La2GeS5 (Pbam)

The starting structure is a guess, made by putting other elements into another crystal's structure, and relaxing or resizing it with learned potentials.

Method
We optimised the atoms and lattice with plane-wave r2SCAN in our DFT code, keeping the symmetry. For comparison we relaxed it with PBEsol (our DFT code) and the machine-learned potential SevenNet-l3i5.

Computing times, on virtual CPUs of a shared Intel Xeon server
Method | k-points | One run
r2SCAN (our DFT code) | 4×3×7 | 2 min on 2 CPUs
r2SCAN (VASP) | 4×3×7 | not given
PBEsol (our DFT code) | 4×3×7 | 88 s on 1 CPU
MS1 (VASP) | 4×3×7 | not given
r2SCAN+rVV10 (our DFT code) | 4×3×7 | 1.9 min on 1 CPU
HSE06 (our DFT code) | 2×2×4 | 3 min on 2 CPUs
SevenNet-l3i5 | n/a | under 1 s on 1 CPU
One run is the wall time to compute the 16-atom cell from scratch, at fixed geometry with those k-points, plus any analysis of its bands, orbitals and charges, which differs between methods. Semilocal runs correct the energies, forces and stresses of HSE06 (our DFT code) for a coarse k-mesh, and a single run's time leaves them out.

The formation energy's elemental references include the S8 molecule.

Structure
Orthorhombic, Pbam (No. 55), with a = 8.014 Å, b = 11.084 Å, c = 3.937 Å
S 2d (0, 1/2, 1/2), 4g (0.182, 0.0608, 0), 4h (0.375, 0.3031, 1/2)
Ge 2b (0, 0, 1/2)
La 4g (0.093, 0.3295, 0)

Ge has 6 S at 2.40 to 2.54 Å.

Properties
Property | r2SCAN | PBEsol | SevenNet-l3i5
Formation energy (eV/atom) | −1.677 | −1.528 | −1.469
Volume per atom (Å³) | 21.85 | 20.86 | 21.90
Bulk modulus (GPa) | n/a | 84 | 76
Shear modulus (GPa) | n/a | 39 | 33
Debye temperature from elasticity (K) | n/a | 333 | 309
Highest TO phonon at Γ (cm⁻¹) | n/a | 321 | 318

It has no band gap in r2SCAN. It has none in HSE06 either.

Stability
At 0 K, PBEsol finds no imaginary vibration at the zone centre, though SevenNet-l3i5 finds it unstable, with imaginary vibration at the zone centre (down to 34i cm⁻¹).